Relaxed structures: Pnma Ni2Si(001) on Pm-3m RuAl(111)

6 cells of Ni2Si(001) on 7 of RuAl(111), with [010] along [1-21]; the film is strained by +0.0% and −1.4% in the plane and +0.8% along its normal. The learned potential PET-MAD placed the film on the substrate, for up to three pairs of terminations. DFT then relaxed up to 6 Å on each side of the interface, with the rest of the substrate held and the rest of the film rigid, and the same atoms of each slab alone.

The interface (49 Al, 96 Ni, 49 Ru and 48 Si atoms), relaxed in r2SCAN+rVV10:
242
Lattice="0 7.2962 0 -14.7435 -3.6481 0 0 0 38.4" pbc="T T F"
Al -12.636 -2.434 6.636
Al -10.53 1.214 6.636
Al -6.318 1.214 6.636
Al -2.105 1.214 6.636
Al -8.424 4.862 6.636
Al -4.212 4.862 6.636
Al 0.001 4.862 6.636
Ru -12.637 -0.001 7.342
Ru -8.425 -0.001 7.342
Ru -4.212 -0.001 7.342
Ru -10.531 3.647 7.342
Ru -6.319 3.647 7.342
Ru -2.106 3.647 7.342
Ru 0 7.295 7.342
Al -10.531 -1.216 8.251
Al -6.318 -1.216 8.251
Al -12.637 2.432 8.251
Al -8.425 2.432 8.251
Al -4.212 2.432 8.251
Al 0 2.432 8.251
Al -2.106 6.08 8.251
Ru -12.638 -2.433 9.109
Ru -10.532 1.215 9.109
Ru -6.319 1.215 9.109
Ru -2.107 1.215 9.109
Ru -8.425 4.863 9.109
Ru -4.213 4.863 9.109
Ru -0.001 4.863 9.109
Al -12.638 0 9.946
Al -8.425 0 9.946
Al -4.213 0 9.946
Al 0 0 9.946
Al -10.531 3.648 9.946
Al -6.319 3.648 9.946
Al -2.107 3.648 9.946
Ru -10.531 -1.216 10.812
Ru -6.318 -1.216 10.812
Ru -12.637 2.432 10.812
Ru -8.425 2.432 10.812
Ru -4.212 2.432 10.812
Ru 0 2.432 10.812
Ru -2.106 6.08 10.812
Al -12.637 -2.432 11.664
Al -10.531 1.216 11.664
Al -6.319 1.216 11.664
Al -2.106 1.216 11.664
Al -8.425 4.864 11.664
Al -4.212 4.864 11.664
Al 0 4.864 11.664
Ru -4.227 -0.006 12.533
Ru -14.729 3.641 12.496
Ru -2.104 3.647 12.508
Ru -10.527 3.653 12.523
Ru -6.331 3.659 12.532
Ru -12.625 0.009 12.551
Ru -8.43 0.01 12.554
Al -14.734 -1.22 13.375
Al -10.527 -1.206 13.438
Al -6.333 -1.203 13.441
Al -12.612 2.44 13.446
Al -8.424 2.44 13.438
Al -4.231 2.431 13.365
Al -2.099 6.068 13.377
Ru -12.624 -2.412 14.25
Ru -14.727 1.211 14.205
Ru -2.119 1.205 14.167
Ru -4.222 4.871 14.191
Ru -10.529 1.21 14.289
Ru -6.323 1.21 14.275
Ru -8.417 4.889 14.255
Al -14.715 -3.642 14.978
Al -10.518 3.649 15.022
Al -2.115 3.657 15.021
Al -12.627 0.017 15.142
Al -4.215 -0.006 15.109
Al -6.336 3.657 15.069
Al -8.413 -0.002 15.155
Ru -4.226 2.426 15.961
Ru -0.017 2.424 15.974
Ru -2.091 6.121 15.989
Ru -10.517 -1.228 16.123
Ru -8.437 2.414 16.114
Ru -6.27 -1.177 16.166
Ru -12.695 2.464 16.18
Al -2.139 1.33 16.597
Al -4.121 4.869 16.615
Al -8.334 4.821 16.731
Al -0.138 4.783 16.661
Al -12.709 -2.395 16.761
Al -10.637 1.123 16.832
Al -6.24 1.184 16.846
Ru -0.241 -0.006 17.49
Ru -10.593 3.664 17.514
Ru -2.218 3.643 17.634
Ru -6.162 3.672 17.604
Ru -12.907 0.08 17.82
Ru -8.436 0.108 17.794
Ru -3.83 0.008 17.881
Si -4.299 2.309 18.418
Si -14.485 -1.596 18.49
Si -9.77 -1.668 18.616
Si -9.146 2.187 18.62
Si -5.15 5.577 18.743
Si -13.941 2.033 18.782
Ni -1.812 5.755 18.798
Ni -7.336 -1.803 19.007
Ni -11.939 -1.879 19.109
Ni -1.95 1.659 19.078
Ni -11.684 1.993 19.086
Ni -6.915 1.884 19.151
Ni -0.342 3.836 19.723
Ni -10.194 0.19 19.837
Ni -0.306 0.08 20.001
Ni -5.393 0.158 19.967
Ni -5.344 3.674 20.011
Ni -10.215 3.76 20.009
Si -2.636 3.749 20.083
Si -2.731 -0.022 20.224
Si -12.449 0.092 20.248
Si -7.677 0.077 20.234
Si -7.64 3.711 20.282
Si -12.527 3.699 20.353
Ni -13.755 -1.687 20.917
Ni -3.879 1.907 20.89
Ni -3.949 5.501 20.886
Ni -8.88 -1.722 20.976
Ni -8.833 1.926 21.012
Ni -13.724 1.876 21.052
Ni -1.494 5.541 21.436
Ni -1.463 1.903 21.528
Ni -6.406 5.552 21.488
Ni -11.318 -1.732 21.582
Ni -11.296 1.904 21.596
Ni -6.371 1.899 21.589
Si -0.249 3.723 22.107
Si -10.049 0.075 22.16
Si -5.145 0.062 22.199
Si -0.264 0.07 22.236
Si -10.05 3.736 22.246
Si -5.138 3.725 22.234
Ni -2.875 0.054 22.532
Ni -2.854 3.726 22.502
Ni -12.735 0.07 22.564
Ni -7.788 0.072 22.555
Ni -12.732 3.728 22.609
Ni -7.769 3.734 22.584
Ni -14.4 -1.735 23.42
Ni -9.451 -1.736 23.445
Ni -14.417 1.874 23.439
Ni -9.463 1.885 23.448
Ni -4.523 1.885 23.421
Ni -4.532 5.546 23.424
Si -12.127 -1.74 23.81
Si -7.175 -1.742 23.786
Si -12.137 1.887 23.808
Si -7.202 1.892 23.808
Si -2.268 1.9 23.772
Si -2.258 5.534 23.767
Ni -10.869 0.071 24.459
Ni -5.955 0.071 24.459
Ni -1.04 0.071 24.459
Ni -10.869 3.719 24.459
Ni -5.955 3.719 24.459
Ni -1.04 3.719 24.459
Ni -13.326 0.073 25.054
Ni -8.411 0.073 25.054
Ni -3.497 0.073 25.054
Ni -13.326 3.721 25.054
Ni -8.411 3.721 25.054
Ni -3.497 3.721 25.054
Si -14.557 -1.747 25.719
Si -9.642 -1.747 25.719
Si -14.557 1.901 25.719
Si -9.642 1.901 25.719
Si -4.728 1.901 25.719
Si -4.728 5.549 25.719
Ni -11.927 -1.762 26.093
Ni -11.927 1.886 26.093
Ni -7.012 1.886 26.093
Ni -2.098 1.886 26.093
Ni -7.012 5.534 26.093
Ni -2.098 5.534 26.093
Ni -10.3 0.072 26.934
Ni -5.385 0.072 26.934
Ni -0.471 0.072 26.934
Ni -10.3 3.72 26.934
Ni -5.385 3.72 26.934
Ni -0.471 3.72 26.934
Si -12.589 0.064 27.301
Si -7.675 0.064 27.301
Si -2.76 0.064 27.301
Si -12.589 3.713 27.301
Si -7.675 3.713 27.301
Si -2.76 3.713 27.301
Ni -13.837 -1.757 27.985
Ni -8.922 -1.757 27.985
Ni -13.837 1.891 27.985
Ni -8.922 1.891 27.985
Ni -4.008 1.891 27.985
Ni -4.008 5.539 27.985
Ni -11.377 -1.757 28.562
Ni -11.377 1.891 28.562
Ni -6.463 1.891 28.562
Ni -1.548 1.891 28.562
Ni -6.463 5.539 28.562
Ni -1.548 5.539 28.562
Si -10.133 0.066 29.224
Si -5.219 0.066 29.224
Si -0.304 0.066 29.224
Si -10.133 3.714 29.224
Si -5.219 3.714 29.224
Si -0.304 3.714 29.224
Ni -12.781 0.067 29.544
Ni -7.866 0.067 29.544
Ni -2.952 0.067 29.544
Ni -12.781 3.715 29.544
Ni -7.866 3.715 29.544
Ni -2.952 3.715 29.544
Ni -14.455 -1.758 30.472
Ni -9.541 -1.758 30.472
Ni -14.455 1.89 30.472
Ni -9.541 1.89 30.472
Ni -4.626 1.89 30.472
Ni -4.626 5.538 30.472
Si -12.217 -1.759 31.03
Si -7.303 -1.759 31.03
Si -12.217 1.889 31.03
Si -7.303 1.889 31.03
Si -2.388 1.889 31.03
Si -2.388 5.537 31.03
Ni -10.935 0.066 31.349
Ni -6.021 0.066 31.349
Ni -1.106 0.066 31.349
Ni -10.935 3.714 31.349
Ni -6.021 3.714 31.349
Ni -1.106 3.714 31.349
Ni -13.437 0.065 31.815
Ni -8.522 0.065 31.815
Ni -3.608 0.065 31.815
Ni -13.437 3.713 31.815
Ni -8.522 3.713 31.815
Ni -3.608 3.713 31.815

The strained slab of Pnma Ni2Si(001) alone (96 Ni and 48 Si atoms), relaxed in r2SCAN+rVV10:
144
Lattice="0 7.2962 0 -14.7435 -3.6481 0 0 0 26.88" pbc="T T F"
Si -14.371 -1.744 6.885
Si -9.456 -1.744 6.885
Si -14.371 1.904 6.885
Si -9.457 1.904 6.885
Si -4.542 1.904 6.885
Si -4.542 5.552 6.885
Ni -11.905 -1.743 7.218
Ni -11.905 1.905 7.218
Ni -6.99 1.905 7.218
Ni -2.076 1.905 7.218
Ni -6.99 5.553 7.218
Ni -2.076 5.553 7.218
Ni -10.278 0.08 8.001
Ni -5.364 0.081 8.001
Ni -0.449 0.08 8.001
Ni -10.278 3.729 8.001
Ni -5.364 3.729 8.001
Ni -0.449 3.729 8.001
Si -12.573 0.081 8.328
Si -7.658 0.081 8.329
Si -2.743 0.081 8.329
Si -12.573 3.729 8.329
Si -7.658 3.729 8.328
Si -2.744 3.729 8.328
Ni -13.746 -1.742 9.104
Ni -8.832 -1.742 9.104
Ni -13.746 1.906 9.104
Ni -8.832 1.906 9.104
Ni -3.917 1.906 9.104
Ni -3.917 5.554 9.104
Ni -11.275 -1.741 9.661
Ni -11.275 1.907 9.661
Ni -6.361 1.907 9.661
Ni -1.446 1.907 9.661
Ni -6.361 5.555 9.661
Ni -1.446 5.555 9.661
Si -10.035 0.081 10.304
Si -5.121 0.081 10.304
Si -0.206 0.081 10.304
Si -10.035 3.729 10.304
Si -5.121 3.729 10.304
Si -0.206 3.729 10.304
Ni -12.667 0.082 10.664
Ni -7.752 0.082 10.664
Ni -2.838 0.082 10.664
Ni -12.667 3.73 10.664
Ni -7.752 3.73 10.664
Ni -2.838 3.73 10.664
Ni -14.349 -1.744 11.555
Ni -9.435 -1.744 11.556
Ni -14.349 1.904 11.555
Ni -9.435 1.904 11.556
Ni -4.52 1.904 11.555
Ni -4.52 5.552 11.556
Si -12.082 -1.744 11.912
Si -7.167 -1.744 11.912
Si -12.082 1.904 11.912
Si -7.167 1.904 11.912
Si -2.252 1.904 11.912
Si -2.252 5.552 11.912
Ni -10.838 0.078 12.577
Ni -5.923 0.078 12.577
Ni -1.009 0.078 12.577
Ni -10.838 3.726 12.577
Ni -5.923 3.726 12.577
Ni -1.009 3.726 12.577
Ni -13.294 0.08 13.172
Ni -8.38 0.08 13.172
Ni -3.465 0.08 13.172
Ni -13.294 3.728 13.172
Ni -8.38 3.728 13.172
Ni -3.465 3.728 13.172
Si -14.525 -1.74 13.837
Si -9.611 -1.74 13.837
Si -14.525 1.909 13.837
Si -9.611 1.909 13.837
Si -4.696 1.909 13.837
Si -4.696 5.557 13.837
Ni -11.895 -1.755 14.211
Ni -11.895 1.893 14.211
Ni -6.981 1.893 14.211
Ni -2.066 1.893 14.211
Ni -6.981 5.542 14.211
Ni -2.066 5.541 14.211
Ni -10.268 0.079 15.053
Ni -5.354 0.079 15.053
Ni -0.439 0.079 15.053
Ni -10.268 3.727 15.053
Ni -5.354 3.727 15.053
Ni -0.439 3.727 15.053
Si -12.558 0.072 15.419
Si -7.643 0.072 15.419
Si -2.729 0.072 15.419
Si -12.558 3.72 15.419
Si -7.643 3.72 15.419
Si -2.729 3.72 15.419
Ni -13.806 -1.749 16.103
Ni -8.891 -1.749 16.103
Ni -13.806 1.899 16.103
Ni -8.891 1.899 16.103
Ni -3.977 1.899 16.103
Ni -3.977 5.547 16.103
Ni -11.346 -1.75 16.68
Ni -11.346 1.899 16.68
Ni -6.431 1.899 16.68
Ni -1.517 1.899 16.68
Ni -6.431 5.547 16.68
Ni -1.517 5.547 16.68
Si -10.102 0.074 17.343
Si -5.188 0.074 17.343
Si -0.273 0.074 17.343
Si -10.102 3.722 17.343
Si -5.188 3.722 17.343
Si -0.273 3.722 17.343
Ni -12.749 0.075 17.662
Ni -7.835 0.075 17.662
Ni -2.92 0.075 17.662
Ni -12.749 3.723 17.662
Ni -7.835 3.723 17.662
Ni -2.92 3.723 17.662
Ni -14.424 -1.751 18.59
Ni -9.51 -1.751 18.59
Ni -14.424 1.897 18.59
Ni -9.51 1.897 18.59
Ni -4.595 1.897 18.59
Ni -4.595 5.545 18.59
Si -12.186 -1.752 19.148
Si -7.271 -1.752 19.148
Si -12.186 1.896 19.148
Si -7.271 1.896 19.148
Si -2.357 1.896 19.148
Si -2.357 5.544 19.148
Ni -10.904 0.073 19.467
Ni -5.989 0.073 19.467
Ni -1.075 0.073 19.467
Ni -10.904 3.721 19.467
Ni -5.989 3.721 19.467
Ni -1.075 3.721 19.467
Ni -13.405 0.072 19.933
Ni -8.491 0.072 19.933
Ni -3.576 0.072 19.933
Ni -13.405 3.72 19.933
Ni -8.491 3.72 19.933
Ni -3.576 3.72 19.933

The interface (49 Al, 96 Ni, 49 Ru and 48 Si atoms), relaxed in r2SCAN+rVV10:
242
Lattice="0 7.2962 0 -14.7435 -3.6481 0 0 0 38.4" pbc="T T F"
Al -12.636 -2.434 6.634
Al -10.53 1.214 6.634
Al -6.318 1.214 6.634
Al -2.105 1.214 6.634
Al -8.424 4.862 6.634
Al -4.212 4.862 6.634
Al 0.001 4.862 6.634
Ru -12.637 -0.001 7.341
Ru -8.425 -0.001 7.341
Ru -4.212 -0.001 7.341
Ru -10.531 3.647 7.341
Ru -6.319 3.647 7.341
Ru -2.106 3.647 7.341
Ru 0 7.295 7.341
Al -10.531 -1.216 8.249
Al -6.318 -1.216 8.249
Al -12.637 2.432 8.249
Al -8.425 2.432 8.249
Al -4.212 2.432 8.249
Al 0 2.432 8.249
Al -2.106 6.08 8.249
Ru -12.638 -2.433 9.107
Ru -10.532 1.215 9.107
Ru -6.319 1.215 9.107
Ru -2.107 1.215 9.107
Ru -8.425 4.863 9.107
Ru -4.213 4.863 9.107
Ru -0.001 4.863 9.107
Al -12.638 0 9.944
Al -8.425 0 9.944
Al -4.213 0 9.944
Al 0 0 9.944
Al -10.531 3.648 9.944
Al -6.319 3.648 9.944
Al -2.107 3.648 9.944
Ru -10.531 -1.216 10.81
Ru -6.318 -1.216 10.81
Ru -12.637 2.432 10.81
Ru -8.425 2.432 10.81
Ru -4.212 2.432 10.81
Ru 0 2.432 10.81
Ru -2.106 6.08 10.81
Al -12.637 -2.432 11.662
Al -10.531 1.216 11.662
Al -6.319 1.216 11.662
Al -2.106 1.216 11.662
Al -8.425 4.864 11.662
Al -4.212 4.864 11.662
Al 0 4.864 11.662
Ru -12.621 -0.001 12.518
Ru -8.427 0 12.526
Ru -4.23 0.004 12.511
Ru -14.737 3.648 12.513
Ru -2.116 3.641 12.521
Ru -10.521 3.653 12.552
Ru -6.336 3.653 12.555
Al -14.73 -1.221 13.374
Al -10.509 -1.216 13.443
Al -6.328 -1.215 13.445
Al -12.63 2.438 13.402
Al -8.437 2.435 13.444
Al -4.234 2.436 13.4
Al -2.127 6.083 13.357
Ru -12.62 -2.424 14.226
Ru -6.334 1.236 14.247
Ru -2.111 1.231 14.187
Ru -4.227 4.854 14.245
Ru -0.016 4.864 14.16
Ru -10.534 1.224 14.254
Ru -8.426 4.849 14.306
Al -12.623 0.01 15.034
Al -8.422 -0.022 15.023
Al -4.235 -0.002 15.009
Al -0.011 0.016 15.038
Al -10.533 3.649 15.136
Al -6.33 3.654 15.146
Al -2.119 3.656 15.078
Ru -2.142 6.1 15.939
Ru -12.676 2.442 15.997
Ru -4.186 2.416 16.042
Ru -0.001 2.478 15.974
Ru -10.55 -1.209 16.176
Ru -6.286 -1.207 16.173
Ru -8.461 2.375 16.174
Al -0.037 4.911 16.577
Al -12.784 -2.45 16.717
Al -6.236 1.24 16.726
Al -2.066 1.249 16.651
Al -10.638 1.2 16.758
Al -4.107 4.747 16.775
Al -8.48 4.758 16.845
Ru -4.101 -0.009 17.537
Ru -12.814 0.018 17.609
Ru -0.122 -0.004 17.607
Ru -8.37 0.053 17.551
Ru -10.834 3.697 17.767
Ru -6.299 3.68 17.761
Ru -1.884 3.682 17.756
Si -2.141 5.997 18.403
Ni -14.575 -1.505 18.705
Ni -4.616 2.045 18.739
Si -7.029 -1.542 18.794
Ni -9.535 1.912 18.843
Ni -9.608 -1.641 18.854
Ni -14.63 1.626 18.936
Si -12.062 1.927 18.852
Si -11.84 -1.679 18.991
Si -7.163 1.89 19.024
Ni -4.807 5.447 18.965
Si -2.185 1.847 19.184
Ni -13.118 3.792 19.661
Ni -8.147 3.856 19.777
Ni -3.312 0.014 19.924
Ni -13.132 0.078 20.048
Ni -8.237 0.092 20.006
Ni -3.277 3.812 19.963
Ni -0.835 0.078 20.207
Ni -5.778 0.165 20.185
Ni -10.734 0.135 20.259
Ni -0.883 3.647 20.42
Ni -5.742 3.689 20.384
Ni -10.613 3.765 20.361
Si -14.324 -1.768 20.999
Si -4.49 1.904 21.015
Si -9.418 -1.694 21.092
Si -14.382 1.895 21.115
Si -9.443 1.914 21.079
Si -4.51 5.575 21.14
Ni -7.056 -1.711 21.328
Ni -12.044 1.965 21.33
Ni -12.022 -1.746 21.379
Ni -7.137 1.926 21.397
Ni -2.162 5.569 21.386
Ni -2.225 1.867 21.466
Ni -13.715 3.738 22.239
Ni -13.739 0.064 22.336
Ni -8.793 0.107 22.34
Ni -3.874 0.106 22.315
Ni -3.908 3.723 22.312
Ni -8.809 3.751 22.262
Si -11.458 0.112 22.575
Si -6.507 0.097 22.579
Si -1.583 0.063 22.619
Si -11.447 3.745 22.632
Si -1.64 3.738 22.644
Si -6.547 3.756 22.628
Ni -10.233 -1.713 23.312
Ni -10.235 1.922 23.315
Ni -5.321 1.915 23.305
Ni -0.396 1.892 23.305
Ni -5.316 5.581 23.326
Ni -0.39 5.56 23.337
Ni -12.675 -1.739 23.904
Ni -7.759 -1.74 23.885
Ni -12.673 1.923 23.888
Ni -7.764 1.927 23.908
Ni -2.851 1.919 23.93
Ni -2.848 5.56 23.901
Si -13.916 0.089 24.567
Si -9.001 0.089 24.567
Si -4.087 0.089 24.567
Si -13.916 3.737 24.567
Si -9.001 3.737 24.567
Si -4.087 3.737 24.567
Ni -11.286 0.104 24.942
Ni -6.371 0.104 24.942
Ni -1.457 0.104 24.942
Ni -11.286 3.752 24.942
Ni -6.371 3.752 24.942
Ni -1.457 3.752 24.942
Ni -14.56 -1.721 25.796
Ni -9.645 -1.721 25.796
Ni -14.56 1.927 25.796
Ni -9.645 1.927 25.796
Ni -4.731 1.927 25.796
Ni -4.731 5.575 25.796
Si -11.929 -1.706 26.171
Si -7.015 -1.706 26.171
Si -11.929 1.942 26.171
Si -7.015 1.942 26.171
Si -2.1 1.942 26.171
Si -2.1 5.591 26.171
Ni -13.159 0.114 26.834
Ni -8.244 0.114 26.834
Ni -3.33 0.114 26.834
Ni -13.159 3.762 26.834
Ni -8.244 3.762 26.834
Ni -3.33 3.762 26.834
Ni -10.697 0.113 27.388
Ni -5.782 0.113 27.388
Ni -0.868 0.113 27.388
Ni -10.697 3.762 27.388
Ni -5.782 3.762 27.388
Ni -0.868 3.762 27.388
Si -14.41 -1.71 28.116
Si -9.496 -1.71 28.116
Si -14.41 1.938 28.116
Si -9.496 1.938 28.116
Si -4.581 1.938 28.116
Si -4.581 5.586 28.116
Ni -12.093 -1.709 28.441
Ni -7.178 -1.709 28.441
Ni -12.093 1.939 28.441
Ni -7.178 1.939 28.441
Ni -2.264 1.939 28.441
Ni -2.264 5.587 28.441
Ni -13.747 0.115 29.293
Ni -8.832 0.115 29.293
Ni -3.918 0.115 29.293
Ni -13.747 3.763 29.293
Ni -8.832 3.763 29.293
Ni -3.918 3.763 29.293
Si -11.394 0.116 29.631
Si -6.479 0.116 29.631
Si -1.565 0.116 29.631
Si -11.394 3.764 29.631
Si -6.479 3.764 29.631
Si -1.565 3.764 29.631
Ni -10.176 -1.708 30.506
Ni -10.176 1.94 30.506
Ni -5.262 1.94 30.506
Ni -0.347 1.94 30.506
Ni -5.262 5.588 30.506
Ni -0.347 5.588 30.506
Ni -12.669 -1.709 30.855
Ni -7.754 -1.709 30.855
Ni -12.669 1.939 30.855
Ni -7.754 1.939 30.855
Ni -2.84 1.939 30.855
Ni -2.84 5.587 30.855
Si -13.88 0.116 31.607
Si -8.965 0.116 31.607
Si -4.051 0.116 31.607
Si -13.88 3.764 31.607
Si -8.965 3.764 31.607
Si -4.051 3.764 31.607
Ni -11.313 0.115 31.811
Ni -6.398 0.115 31.811
Ni -1.484 0.115 31.811
Ni -11.313 3.763 31.811
Ni -6.398 3.763 31.811
Ni -1.484 3.763 31.811

The strained slab of Pnma Ni2Si(001) alone (96 Ni and 48 Si atoms), relaxed in r2SCAN+rVV10:
144
Lattice="0 7.2962 0 -14.7435 -3.6481 0 0 0 25.92" pbc="T T F"
Ni -14.57 -1.73 6.49
Ni -9.656 -1.731 6.49
Ni -14.57 1.918 6.49
Ni -9.656 1.918 6.49
Ni -4.741 1.918 6.49
Ni -4.741 5.566 6.49
Si -11.974 -1.731 6.722
Si -7.059 -1.731 6.722
Si -11.974 1.917 6.722
Si -7.059 1.917 6.722
Si -2.145 1.917 6.722
Si -2.145 5.565 6.722
Ni -13.194 0.093 7.425
Ni -8.28 0.093 7.425
Ni -3.365 0.093 7.425
Ni -13.194 3.741 7.425
Ni -8.279 3.741 7.425
Ni -3.365 3.741 7.426
Ni -10.775 0.092 7.808
Ni -5.861 0.092 7.808
Ni -0.946 0.092 7.809
Ni -10.775 3.74 7.809
Ni -5.86 3.74 7.81
Ni -0.946 3.74 7.809
Si -14.419 -1.732 8.67
Si -9.505 -1.732 8.67
Si -14.419 1.916 8.67
Si -9.505 1.916 8.67
Si -4.59 1.916 8.67
Si -4.59 5.564 8.67
Ni -12.079 -1.733 9.033
Ni -7.165 -1.732 9.033
Ni -12.079 1.915 9.033
Ni -7.165 1.915 9.033
Ni -2.25 1.915 9.033
Ni -2.25 5.564 9.033
Ni -13.738 0.091 9.862
Ni -8.823 0.091 9.862
Ni -3.909 0.091 9.862
Ni -13.738 3.739 9.862
Ni -8.824 3.739 9.862
Ni -3.909 3.74 9.862
Si -11.45 0.091 10.227
Si -6.535 0.091 10.227
Si -1.621 0.091 10.227
Si -11.45 3.739 10.227
Si -6.536 3.739 10.227
Si -1.621 3.739 10.227
Ni -10.232 -1.733 10.905
Ni -10.232 1.915 10.905
Ni -5.317 1.915 10.905
Ni -0.403 1.915 10.905
Ni -5.317 5.563 10.905
Ni -0.403 5.563 10.905
Ni -12.691 -1.733 11.501
Ni -7.777 -1.733 11.501
Ni -12.691 1.915 11.501
Ni -7.777 1.915 11.501
Ni -2.862 1.915 11.501
Ni -2.862 5.563 11.501
Si -13.913 0.086 12.162
Si -8.999 0.086 12.162
Si -4.084 0.086 12.162
Si -13.913 3.734 12.162
Si -8.999 3.734 12.162
Si -4.084 3.734 12.162
Ni -11.283 0.101 12.536
Ni -6.369 0.101 12.536
Ni -1.454 0.101 12.536
Ni -11.283 3.749 12.536
Ni -6.369 3.749 12.536
Ni -1.454 3.749 12.536
Ni -14.558 -1.724 13.391
Ni -9.643 -1.724 13.391
Ni -14.558 1.924 13.391
Ni -9.643 1.924 13.391
Ni -4.729 1.924 13.391
Ni -4.729 5.572 13.391
Si -11.927 -1.708 13.765
Si -7.012 -1.708 13.765
Si -11.927 1.94 13.765
Si -7.012 1.94 13.765
Si -2.098 1.94 13.765
Si -2.098 5.588 13.765
Ni -13.156 0.111 14.428
Ni -8.242 0.111 14.428
Ni -3.327 0.111 14.428
Ni -13.156 3.759 14.428
Ni -8.242 3.759 14.428
Ni -3.327 3.759 14.428
Ni -10.694 0.111 14.982
Ni -5.78 0.111 14.982
Ni -0.865 0.111 14.982
Ni -10.694 3.759 14.982
Ni -5.78 3.759 14.982
Ni -0.865 3.759 14.982
Si -14.408 -1.712 15.711
Si -9.493 -1.712 15.711
Si -14.408 1.936 15.711
Si -9.493 1.936 15.711
Si -4.579 1.936 15.711
Si -4.579 5.584 15.711
Ni -12.091 -1.712 16.036
Ni -7.176 -1.712 16.036
Ni -12.091 1.936 16.036
Ni -7.176 1.936 16.036
Ni -2.261 1.936 16.036
Ni -2.261 5.584 16.036
Ni -13.745 0.112 16.887
Ni -8.83 0.112 16.887
Ni -3.916 0.112 16.887
Ni -13.745 3.76 16.887
Ni -8.83 3.76 16.887
Ni -3.916 3.76 16.887
Si -11.392 0.113 17.226
Si -6.477 0.113 17.226
Si -1.562 0.113 17.226
Si -11.392 3.761 17.226
Si -6.477 3.761 17.226
Si -1.562 3.761 17.226
Ni -10.174 -1.711 18.1
Ni -10.174 1.937 18.1
Ni -5.26 1.937 18.1
Ni -0.345 1.937 18.1
Ni -5.26 5.585 18.1
Ni -0.345 5.585 18.1
Ni -12.666 -1.711 18.449
Ni -7.752 -1.711 18.449
Ni -12.666 1.937 18.449
Ni -7.752 1.937 18.449
Ni -2.837 1.937 18.449
Ni -2.837 5.585 18.449
Si -13.877 0.113 19.201
Si -8.963 0.113 19.201
Si -4.048 0.113 19.201
Si -13.877 3.761 19.201
Si -8.963 3.761 19.201
Si -4.048 3.761 19.201
Ni -11.31 0.112 19.406
Ni -6.396 0.112 19.406
Ni -1.481 0.112 19.406
Ni -11.31 3.76 19.406
Ni -6.396 3.76 19.406
Ni -1.481 3.76 19.406
